Relaxed structures: Pd6Ga8Al

One point defect at a time was put into Pd6Ga8Al: Ga vacancy (6-fold site); Pd vacancy; Ga interstitial. The perfect cell has 30 atoms. Its lattice was held, and the atoms relaxed.

Pd6Ga8Al (R-3), relaxed in PBEsol:
{"group": "R-3", "cell": {"a": 7.328, "c": 15.453}, "sites": [["Al", "3a", 0, 0, 0], ["Ga", "6c", 0, 0, 0.333], ["Ga", "18f", 0.0018, 0.672, 0.1204], ["Pd", "18f", 0, 0.6676, 0.95]]}

A neutral Ga vacancy (6-fold site) in Pd6Ga8Al (R-3), 30-atom cell, relaxed in r2SCAN:
{"group": "R3", "cell": {"a": 7.348, "c": 31.013}, "sites": [["Al", "3a", 0, 0, 0], ["Al", "3a", 0, 0, 0.5002], ["Ga", "3a", 0, 0, 0.3335], ["Ga", "3a", 0, 0, 0.6663], ["Ga", "3a", 0, 0, 0.8332], ["Ga", "9b", 0.0006, 0.335, 0.3938], ["Ga", "9b", 0.0029, 0.6743, 0.1079], ["Ga", "9b", 0.0052, 0.3262, 0.2255], ["Ga", "9b", 0.0088, 0.67, 0.6062], ["Pd", "9b", 0.0013, 0.3364, 0.8078], ["Pd", "9b", 0.0014, 0.6667, 0.8588], ["Pd", "9b", 0.0019, 0.3343, 0.9745], ["Pd", "9b", 0.0028, 0.6671, 0.6922]]}

A neutral Ga vacancy (6-fold site) in Pd6Ga8Al (R-3), 30-atom cell, relaxed in PBEsol:
{"group": "R3", "cell": {"a": 7.328, "c": 30.906}, "sites": [["Al", "3a", 0, 0, 0.0001], ["Al", "3a", 0, 0, 0.5002], ["Ga", "3a", 0, 0, 0.3335], ["Ga", "3a", 0, 0, 0.6663], ["Ga", "3a", 0, 0, 0.8331], ["Ga", "9b", 0.0018, 0.3348, 0.3938], ["Ga", "9b", 0.0025, 0.6758, 0.1079], ["Ga", "9b", 0.0046, 0.3242, 0.2254], ["Ga", "9b", 0.0094, 0.671, 0.6062], ["Pd", "9b", 0.0014, 0.6668, 0.8586], ["Pd", "9b", 0.0016, 0.3365, 0.8081], ["Pd", "9b", 0.002, 0.3345, 0.9746], ["Pd", "9b", 0.0026, 0.6671, 0.6921]]}

A neutral Pd vacancy in Pd6Ga8Al (R-3), 30-atom cell, relaxed in r2SCAN:
29
Lattice="3.6742 -6.364 0 3.6742 6.364 0 -3.6742 -2.1213 10.3375" pbc="T T T"
Al 0.002 -0.003 0.006
Pd 2.459 -4.247 0.787
Pd 2.447 -0.001 0.781
Pd 2.456 4.244 0.801
Ga 1.201 -2.079 1.879
Ga 4.939 -0.027 1.876
Ga 1.215 2.112 1.879
Ga 2.414 -4.225 3.31
Ga 2.473 0.026 3.306
Ga 2.453 4.218 3.395
Pd 1.197 -2.129 4.426
Pd 4.901 -0.009 4.416
Pd 1.243 2.138 4.427
Al 3.645 2.164 5.148
Ga 3.756 -2.122 5.192
Ga -0.043 -0.069 5.18
Pd 2.438 -4.242 5.956
Pd 2.451 0.002 5.959
Ga 1.236 -6.354 7.016
Ga 1.11 -2.153 7.011
Ga 1.286 2.155 7.011
Ga -1.259 -2.111 8.308
Ga 2.481 -4.209 8.481
Ga 2.457 -0.042 8.475
Pd 1.232 -6.387 9.535
Pd 1.231 -2.121 9.539
Pd 1.23 2.14 9.535
Ga 0.007 -4.244 10.321
Ga 0.003 0.002 10.333

A neutral Pd vacancy in Pd6Ga8Al (R-3), 30-atom cell, relaxed in PBEsol:
29
Lattice="3.6639 -6.3461 0 3.6639 6.3461 0 -3.6639 -2.1154 10.3018" pbc="T T T"
Al 0.002 -0.003 0.007
Pd 2.451 -4.235 0.773
Pd 2.441 -0.001 0.769
Pd 2.448 4.233 0.793
Ga 1.198 -2.079 1.871
Ga 4.92 -0.025 1.869
Ga 1.216 2.109 1.87
Ga 2.413 -4.215 3.296
Ga 2.461 0.022 3.293
Ga 2.445 4.21 3.389
Pd 1.208 -2.121 4.412
Pd 4.88 0.001 4.404
Pd 1.231 2.123 4.412
Al 3.628 2.17 5.142
Ga 3.759 -2.116 5.194
Ga -0.049 -0.078 5.173
Pd 2.432 -4.229 5.927
Pd 2.441 0.002 5.93
Ga 1.231 -6.333 6.991
Ga 1.118 -2.145 6.986
Ga 1.276 2.142 6.987
Ga -1.253 -2.106 8.279
Ga 2.472 -4.2 8.449
Ga 2.45 -0.04 8.442
Pd 1.229 -6.368 9.505
Pd 1.227 -2.116 9.508
Pd 1.227 2.133 9.505
Ga 0.006 -4.231 10.284
Ga 0.003 0.001 10.295

A neutral Ga interstitial in Pd6Ga8Al (R-3), 30-atom cell, relaxed in r2SCAN:
{"group": "R-3", "cell": {"a": 7.348, "c": 31.013}, "sites": [["Al", "6c", 0, 0, 0.2491], ["Ga", "3a", 0, 0, 0], ["Ga", "6c", 0, 0, 0.0943], ["Ga", "6c", 0, 0, 0.4176], ["Ga", "18f", 0.0034, 0.6746, 0.1899], ["Ga", "18f", 0.0056, 0.3553, 0.9752], ["Pd", "18f", 0.0012, 0.3376, 0.8907], ["Pd", "18f", 0.0019, 0.6759, 0.9422]]}

A neutral Ga interstitial in Pd6Ga8Al (R-3), 30-atom cell, relaxed in PBEsol:
{"group": "R-3", "cell": {"a": 7.328, "c": 30.906}, "sites": [["Al", "6c", 0, 0, 0.2491], ["Ga", "3a", 0, 0, 0], ["Ga", "6c", 0, 0, 0.0943], ["Ga", "6c", 0, 0, 0.4175], ["Ga", "18f", 0.0039, 0.6749, 0.1898], ["Ga", "18f", 0.005, 0.3549, 0.9753], ["Pd", "18f", 0.0012, 0.3375, 0.891], ["Pd", "18f", 0.0017, 0.6758, 0.9419]]}
